Relaxed structures from a DFT study of Te on As's site at the Ga core of the 90° Shockley partial in GaAs (F-43m)

They can include metastable forms and reference structures, such as a clean host or a free molecule. Learned potentials proposed many of the starting structures, and made any amorphous part.

The defect in the dipole's cell (As287Ga288Te, charge +2, net moment 1 μB), relaxed in r2SCAN:
576
Lattice="19.6274 -19.6999 0.0151 21.968 19.6999 -0.0305 0 0 16.0337" pbc="T T T"
Ga 22.719 -15.99 0.009
As 15.68 -13.532 0.011
As 22.621 -13.535 0.006
Ga 18 -12.709 0.011
As 10.981 -10.261 0.021
As 17.969 -10.249 0.007
Ga 20.288 -9.432 0.005
As 20.323 -6.973 0.004
As 27.2 -6.988 -0.001
Ga 22.641 -6.151 0.001
Ga 29.504 -6.2 0.018
Ga 8.592 -6.136 0.017
Ga 15.703 -6.146 0.002
As 8.497 -3.673 0.016
As 15.828 -3.684 -0.003
As 22.764 -3.691 -0.002
As 29.561 -3.743 0.012
Ga 3.805 -2.869 0.012
Ga 18.194 -2.868 0
Ga 1.109 0.421 0.015
As 35.447 2.825 0.003
As 21.151 2.875 -0.008
Ga 23.482 3.711 -0.009
Ga 37.757 3.711 -0.012
Ga 16.672 3.774 -0.008
As 30.603 6.101 0.03
As 16.721 6.202 0.001
As 23.587 6.165 -0.004
Ga 32.939 6.95 -0.001
Ga 19.017 7.002 -0.005
Ga 25.916 6.974 0.001
As 12.134 9.419 -0.015
As 19.027 9.445 0.001
As 25.948 9.435 -0.002
Ga 14.431 10.211 0.024
Ga 21.325 10.268 -0.007
Ga 28.273 10.252 0.01
As 21.281 12.723 -0.01
As 28.243 12.719 -0.006
Ga 16.688 13.466 -0.01
Ga 23.583 13.543 -0.013
As 23.47 15.999 -0.023
Ga 18.848 16.799 -0.021
As 3.46 -0.415 0.07
Ga 7.885 0.426 0.068
Ga 30.589 3.616 0.084
As 14.403 12.648 0.067
Ga 31.872 -3.016 0.215
Ga 13.971 0.647 0.214
As 32.431 -0.627 0.725
Ga 11.67 0.725 1.058
As 34.724 -0.618 1.74
As 12.234 -3.603 1.849
Ga 12.177 -6.092 1.939
As 28.791 -0.476 1.947
Ga 24.334 0.428 1.93
As 10.976 2.956 1.876
Ga 13.222 3.844 1.945
Ga 8.699 7.018 1.944
As 16.984 -16.816 2.01
Ga 19.286 -15.981 2.015
As 19.169 -13.531 2.012
As 26.042 -13.499 1.988
Ga 14.471 -12.749 2.016
Ga 21.473 -12.71 2.008
As 14.467 -10.267 2.01
As 21.438 -10.257 2.006
As 28.305 -10.254 1.989
Ga 30.614 -9.505 2
Ga 9.815 -9.409 2.029
Ga 16.801 -9.437 2.014
Ga 23.739 -9.43 2.006
As 30.604 -7.079 2.007
As 16.841 -6.967 2.018
As 23.768 -6.979 2.004
As 9.823 -6.916 2.016
Ga 19.179 -6.154 2.011
Ga 26.072 -6.173 2
As 5.014 -3.678 2.026
As 19.308 -3.692 2.014
As 26.165 -3.717 1.997
Ga 35.104 -3.037 2.008
Ga 21.647 -2.857 2
Ga 28.469 -2.933 2.012
Ga 7.328 -2.808 2.049
Ga 14.684 -2.825 1.988
As 15.226 -0.401 2.03
As 21.978 -0.409 1.981
Ga 17.527 0.426 2.015
Ga 39.275 0.433 1.968
As 4.233 2.874 1.999
As 17.729 2.881 1.999
As 24.641 2.874 1.985
Ga 34.156 3.57 2.008
Ga 20.036 3.708 2
Ga 27.014 3.668 1.996
Ga 6.479 3.766 1.957
As 27.09 6.136 1.999
As 34.102 6.07 1.995
As 20.134 6.161 2.001
As 13.276 6.255 1.997
Ga 29.437 6.935 2.04
Ga 15.584 6.997 2.006
Ga 22.443 6.99 2.001
As 15.584 9.428 2.024
As 22.473 9.447 2
As 29.46 9.422 2.014
Ga 17.875 10.246 2.006
Ga 24.788 10.268 2
As 17.832 12.692 2.006
As 24.757 12.729 1.995
Ga 20.117 13.526 1.996
Ga 27.073 13.558 1.999
As 20.004 15.979 1.983
Ga 22.283 16.816 1.98
As 21.966 19.274 1.981
Ga 32.889 -6.301 2.114
Ga 4.637 0.428 2.067
As 31.71 2.769 2.137
As 32.853 -3.872 2.24
As 7.028 -0.351 2.206
Ga 31.034 0.395 2.454
Te 11.746 -0.38 3.618
Ga 11.104 -2.991 3.934
As 38.077 -0.43 3.911
Ga 27.647 0.405 3.902
Ga 35.692 0.415 3.877
Ga 9.849 3.804 3.926
As 9.847 6.232 3.937
As 20.438 -16.822 4.018
Ga 22.725 -15.988 4.02
As 15.677 -13.544 4.015
As 22.615 -13.54 4.013
Ga 17.998 -12.717 4.014
Ga 24.903 -12.715 4.007
As 10.981 -10.271 4.027
As 17.97 -10.259 4.013
As 24.863 -10.272 4.007
Ga 27.158 -9.475 3.997
Ga 13.304 -9.402 4.007
Ga 20.289 -9.44 4.01
As 20.327 -6.982 4.01
As 27.157 -7.043 4.004
As 13.323 -6.911 3.987
Ga 29.466 -6.334 4.01
Ga 22.64 -6.153 4.006
Ga 8.651 -6.06 4.03
Ga 15.68 -6.122 4.019
As 29.459 -3.919 4
As 36.235 -3.768 4.031
As 22.759 -3.697 4.002
As 15.785 -3.65 4.028
As 8.636 -3.55 4.037
Ga 3.778 -2.882 4.019
Ga 25.075 -2.875 3.997
Ga 18.171 -2.848 4.015
As 3.443 -0.425 4.02
As 25.348 -0.422 3.972
Ga 1.122 0.425 3.996
Ga 20.882 0.426 4.016
Ga 14.249 0.498 4.048
As 28.151 2.827 4.023
As 14.307 2.939 3.953
As 21.161 2.875 4.001
As 35.418 2.856 3.995
As 7.564 3.003 3.987
Ga 16.618 3.719 3.999
Ga 23.494 3.705 3.994
Ga 37.755 3.699 3.977
As 16.693 6.163 4.011
As 23.597 6.164 3.999
Ga 32.941 6.935 4.008
Ga 12.137 7.023 4
Ga 18.996 6.975 4.004
Ga 25.928 6.981 4.001
As 12.128 9.446 4.008
As 19.016 9.423 4.006
As 25.965 9.45 4.001
Ga 14.439 10.197 4.037
Ga 21.313 10.255 4.004
Ga 28.294 10.28 4.011
As 21.271 12.709 4
As 28.288 12.763 4
Ga 16.688 13.482 4.018
Ga 23.572 13.53 3.996
As 23.452 15.985 3.987
Ga 18.849 16.818 3.98
As 18.527 -0.404 4.065
Ga 30.572 3.607 4.132
As 30.597 6.093 4.073
As 14.421 12.625 4.078
Ga 31.667 -3.044 4.243
Ga 8.004 0.617 4.297
As 31.153 -0.64 4.771
Ga 10.18 0.665 5.474
As 28.851 -0.624 5.761
As 34.778 -0.482 5.925
Ga 39.246 0.421 5.926
As 10.946 2.953 5.916
As 16.96 -16.824 6.016
Ga 19.269 -15.993 6.02
As 19.159 -13.539 6.022
As 26.041 -13.498 6.024
Ga 14.509 -12.707 6.019
Ga 21.465 -12.719 6.019
As 21.429 -10.265 6.017
As 28.308 -10.259 5.999
As 14.485 -10.239 6.008
Ga 30.609 -9.481 6.029
Ga 9.815 -9.414 6.033
Ga 16.815 -9.427 6.015
Ga 23.73 -9.441 6.009
As 30.602 -7.053 6.037
As 16.853 -6.965 6.01
As 23.754 -6.993 6.012
As 9.822 -6.922 6.034
Ga 19.188 -6.153 6.012
Ga 26.059 -6.203 6.01
Ga 12.173 -6.093 6.02
As 26.126 -3.757 6.01
As 4.985 -3.71 6.018
As 19.316 -3.696 6.009
As 12.228 -3.599 6.03
Ga 28.425 -3.028 5.985
Ga 21.654 -2.863 6.009
Ga 35.077 -2.945 6.017
Ga 7.286 -2.832 6.039
Ga 14.647 -2.794 6.044
As 21.985 -0.416 6.015
Ga 24.307 0.44 5.996
As 4.229 2.881 6.013
As 17.706 2.873 6.01
As 24.623 2.883 6.007
Ga 13.245 3.735 5.984
Ga 20.028 3.696 6.003
Ga 26.98 3.696 6.001
Ga 34.236 3.687 6.037
Ga 6.49 3.766 6.021
As 34.156 6.149 6.012
As 13.257 6.176 5.992
As 20.128 6.152 6.008
As 27.078 6.156 6.013
Ga 8.706 7.005 5.96
Ga 15.56 6.969 6.018
Ga 22.44 6.978 6.004
Ga 29.421 6.963 6.05
As 15.575 9.407 6.038
As 22.469 9.435 6.006
As 29.454 9.44 6.024
Ga 17.871 10.224 6.011
Ga 24.784 10.252 6.006
As 17.838 12.668 6.01
As 24.746 12.712 6
Ga 20.115 13.529 6.002
Ga 27.06 13.533 6.001
As 20.003 15.987 5.989
Ga 22.283 16.824 5.99
As 21.972 19.284 5.963
Ga 32.898 -6.29 6.092
As 6.738 -0.417 6.119
Ga 4.453 0.424 6.059
Ga 17.36 0.429 6.073
As 32.866 -3.858 6.172
As 14.955 -0.338 6.203
As 31.91 2.822 6.151
Ga 32.552 0.441 6.459
As 10.18 -0.409 7.722
Ga 10.81 -2.81 7.934
As 25.508 -0.421 7.935
Ga 27.902 0.417 7.896
Ga 35.93 0.39 7.881
Ga 9.868 3.794 7.937
As 20.429 -16.823 8.027
Ga 22.718 -15.988 8.027
As 15.68 -13.533 8.028
As 22.62 -13.535 8.023
Ga 17.999 -12.709 8.028
Ga 24.901 -12.673 8.016
As 10.981 -10.261 8.041
As 17.968 -10.249 8.025
As 24.876 -10.233 8.015
Ga 13.314 -9.431 8.019
Ga 20.288 -9.433 8.021
Ga 27.181 -9.436 8.003
As 13.356 -6.957 8.002
As 20.323 -6.974 8.021
As 27.2 -6.99 8.014
Ga 22.641 -6.152 8.018
Ga 29.504 -6.2 8.034
Ga 8.591 -6.137 8.038
Ga 15.702 -6.145 8.017
As 36.226 -3.795 8.004
As 8.495 -3.673 8.043
As 15.823 -3.684 8.012
As 22.764 -3.692 8.016
As 29.561 -3.744 8.028
Ga 3.799 -2.872 8.034
Ga 18.189 -2.87 8.017
Ga 25.084 -2.862 8.008
As 18.537 -0.425 8.023
As 38.226 -0.438 7.965
Ga 1.094 0.42 8.035
Ga 20.863 0.428 8.002
As 35.446 2.824 8.02
As 7.626 2.89 8
As 21.148 2.874 8.011
As 28.188 2.855 7.982
As 14.364 3.006 8.013
Ga 23.481 3.71 8.009
Ga 37.756 3.71 8.004
Ga 16.654 3.759 8.013
As 30.603 6.1 8.048
As 9.837 6.219 7.964
As 16.712 6.191 8.021
As 23.585 6.164 8.014
Ga 32.94 6.949 8.018
Ga 12.138 6.99 7.995
Ga 19.009 6.995 8.013
Ga 25.915 6.973 8.018
As 12.132 9.416 8.004
As 19.023 9.44 8.019
As 25.947 9.434 8.016
Ga 14.43 10.209 8.043
Ga 21.321 10.264 8.01
Ga 28.272 10.251 8.028
As 21.278 12.719 8.007
As 28.242 12.717 8.013
Ga 16.687 13.465 8.007
Ga 23.58 13.539 8.005
As 23.466 15.996 7.996
Ga 18.847 16.798 7.996
As 3.438 -0.42 8.094
Ga 7.874 0.418 8.101
Ga 30.589 3.616 8.102
As 14.403 12.646 8.085
Ga 31.872 -3.016 8.232
Ga 13.894 0.629 8.271
As 32.431 -0.627 8.741
Ga 11.634 0.625 9.361
As 34.724 -0.618 9.757
As 12.235 -3.579 9.882
Ga 24.334 0.428 9.946
As 10.968 2.942 9.917
As 16.982 -16.816 10.028
Ga 19.284 -15.981 10.032
As 19.168 -13.53 10.029
As 26.041 -13.499 10.005
Ga 14.472 -12.75 10.034
Ga 21.472 -12.71 10.025
As 14.468 -10.267 10.029
As 21.438 -10.256 10.023
As 28.304 -10.252 10.006
Ga 30.614 -9.504 10.017
Ga 9.816 -9.402 10.048
Ga 16.8 -9.435 10.031
Ga 23.739 -9.43 10.022
As 30.604 -7.079 10.024
As 16.84 -6.965 10.035
As 23.768 -6.979 10.02
As 9.825 -6.907 10.036
Ga 19.178 -6.154 10.027
Ga 26.072 -6.173 10.015
Ga 12.173 -6.068 9.967
As 5.016 -3.677 10.044
As 19.305 -3.693 10.031
As 26.165 -3.717 10.013
Ga 35.104 -3.037 10.024
Ga 21.645 -2.858 10.016
Ga 28.469 -2.933 10.028
Ga 14.674 -2.819 9.998
As 28.792 -0.476 9.963
As 21.979 -0.41 9.997
Ga 17.494 0.43 10.04
Ga 39.269 0.432 9.987
As 4.234 2.877 10.017
As 17.721 2.879 10.019
As 24.642 2.874 10.002
Ga 34.156 3.57 10.025
Ga 20.031 3.706 10.017
Ga 27.015 3.669 10.013
Ga 6.486 3.765 9.977
Ga 13.216 3.831 9.991
As 27.091 6.138 10.017
As 34.102 6.07 10.013
As 13.271 6.245 10.018
As 20.131 6.159 10.018
Ga 8.697 7.021 9.964
Ga 15.578 6.99 10.026
Ga 22.441 6.989 10.018
As 15.581 9.423 10.042
As 22.472 9.446 10.017
As 29.462 9.426 10.032
Ga 17.872 10.242 10.024
Ga 24.787 10.268 10.018
As 17.83 12.689 10.023
As 24.757 12.729 10.012
Ga 20.115 13.523 10.013
Ga 27.074 13.56 10.02
As 20.001 15.977 10.001
Ga 22.28 16.815 9.998
As 21.958 19.272 10.002
Ga 32.889 -6.301 10.131
Ga 7.333 -2.808 10.087
As 15.189 -0.402 10.074
Ga 4.619 0.432 10.081
Ga 29.438 6.938 10.058
As 7.005 -0.353 10.228
As 31.711 2.77 10.154
As 32.853 -3.872 10.256
Ga 31.035 0.396 10.471
As 11.764 -0.371 11.681
Ga 11.169 -2.767 11.938
As 38.076 -0.43 11.931
Ga 27.649 0.405 11.918
Ga 35.691 0.414 11.895
Ga 9.857 3.819 11.947
As 20.437 -16.821 12.034
Ga 22.724 -15.985 12.036
As 15.677 -13.545 12.032
As 22.614 -13.538 12.03
Ga 17.997 -12.716 12.031
Ga 24.904 -12.715 12.024
As 10.982 -10.268 12.044
As 17.97 -10.257 12.03
As 24.863 -10.272 12.024
Ga 27.156 -9.471 12.013
Ga 13.304 -9.397 12.024
Ga 20.289 -9.44 12.027
As 20.327 -6.982 12.026
As 27.156 -7.041 12.02
As 13.324 -6.905 12.003
Ga 29.465 -6.332 12.027
Ga 22.64 -6.153 12.023
Ga 15.68 -6.116 12.036
Ga 8.668 -6.018 12.046
As 29.459 -3.919 12.017
As 36.235 -3.768 12.048
As 22.759 -3.698 12.018
As 15.778 -3.646 12.043
Ga 3.779 -2.883 12.036
Ga 18.163 -2.85 12.031
Ga 25.075 -2.875 12.013
As 3.438 -0.427 12.037
As 25.35 -0.423 11.987
Ga 1.118 0.426 12.013
Ga 20.879 0.426 12.028
As 28.152 2.827 12.04
As 14.295 2.885 11.974
As 21.162 2.875 12.015
As 35.417 2.856 12.012
As 7.573 3.002 12.004
Ga 16.594 3.698 12.019
Ga 23.495 3.706 12.009
Ga 37.754 3.698 11.995
As 16.686 6.148 12.028
As 9.844 6.243 11.959
As 23.599 6.166 12.015
Ga 32.941 6.938 12.025
Ga 12.137 7.027 12.019
Ga 18.988 6.968 12.021
Ga 25.93 6.986 12.017
As 12.128 9.45 12.025
As 19.013 9.418 12.023
As 25.97 9.456 12.017
Ga 21.311 10.252 12.021
Ga 28.3 10.293 12.027
As 21.271 12.707 12.017
As 28.303 12.779 12.017
Ga 16.687 13.483 12.035
Ga 23.571 13.53 12.013
As 23.452 15.985 12.004
Ga 18.848 16.818 11.997
As 8.69 -3.505 12.05
As 18.524 -0.406 12.076
Ga 14.066 0.422 12.068
Ga 30.573 3.609 12.149
As 30.598 6.094 12.09
Ga 14.439 10.198 12.054
As 14.421 12.625 12.095
Ga 31.668 -3.044 12.26
Ga 8.04 0.617 12.278
As 31.153 -0.64 12.788
Ga 10.31 0.61 13.343
As 28.851 -0.624 13.778
As 34.778 -0.481 13.943
Ga 39.247 0.422 13.945
As 10.943 2.93 13.924
As 16.96 -16.824 14.033
Ga 19.269 -15.992 14.036
As 19.159 -13.538 14.038
As 26.042 -13.498 14.04
Ga 14.509 -12.707 14.036
Ga 21.465 -12.719 14.037
As 21.429 -10.265 14.035
As 28.306 -10.25 14.016
As 14.486 -10.24 14.022
Ga 30.609 -9.477 14.045
Ga 9.817 -9.405 14.047
Ga 16.815 -9.425 14.032
Ga 23.73 -9.441 14.026
As 16.853 -6.963 14.026
As 23.754 -6.992 14.029
As 9.827 -6.91 14.046
Ga 19.188 -6.152 14.028
Ga 26.058 -6.202 14.027
Ga 12.172 -6.067 14.025
As 26.126 -3.756 14.026
As 4.996 -3.701 14.032
As 19.314 -3.695 14.023
As 12.23 -3.572 14.024
Ga 28.425 -3.028 14.002
Ga 21.653 -2.862 14.024
Ga 35.077 -2.944 14.034
Ga 7.303 -2.823 14.031
As 21.988 -0.416 14.026
Ga 24.309 0.44 14.009
As 4.231 2.884 14.026
As 17.711 2.873 14.023
As 24.624 2.884 14.022
Ga 13.237 3.732 13.981
Ga 20.029 3.696 14.017
Ga 26.981 3.698 14.016
Ga 6.494 3.765 14.036
As 34.156 6.149 14.028
As 13.259 6.175 14.006
As 20.13 6.153 14.024
As 27.079 6.158 14.029
Ga 8.703 7.017 13.977
Ga 15.56 6.969 14.032
Ga 22.442 6.98 14.019
As 22.472 9.437 14.022
As 29.457 9.445 14.039
Ga 17.871 10.225 14.027
Ga 24.786 10.256 14.021
As 17.839 12.669 14.026
As 24.751 12.716 14.016
Ga 20.116 13.53 14.018
Ga 27.066 13.54 14.014
As 20.003 15.988 14.005
Ga 22.284 16.825 14.006
As 21.974 19.285 13.983
As 30.602 -7.05 14.054
Ga 32.898 -6.289 14.108
Ga 14.644 -2.792 14.07
As 6.763 -0.404 14.113
Ga 4.471 0.429 14.059
Ga 17.357 0.429 14.076
Ga 34.236 3.687 14.054
Ga 29.423 6.967 14.065
As 15.576 9.407 14.054
As 32.866 -3.857 14.189
As 14.967 -0.341 14.19
As 31.91 2.822 14.168
Ga 32.552 0.441 14.476
As 10.148 -0.419 15.624
Ga 10.81 -2.804 15.927
Ga 27.901 0.417 15.912
Ga 35.93 0.391 15.898
Ga 9.864 3.801 15.931
As 20.431 -16.823 16.042
Ga 24.901 -12.673 16.032
As 24.877 -10.233 16.032
Ga 13.314 -9.431 16.031
Ga 27.18 -9.434 16.022
As 13.357 -6.957 16.003
As 36.227 -3.794 16.021
Ga 25.084 -2.862 16.025
As 18.549 -0.424 16.025
As 25.507 -0.421 15.952
As 38.227 -0.437 15.982
Ga 20.87 0.428 16.013
As 7.627 2.895 16.018
As 28.188 2.855 15.998
As 14.387 3.03 16.012
As 9.839 6.225 15.974
Ga 12.14 6.994 16.006
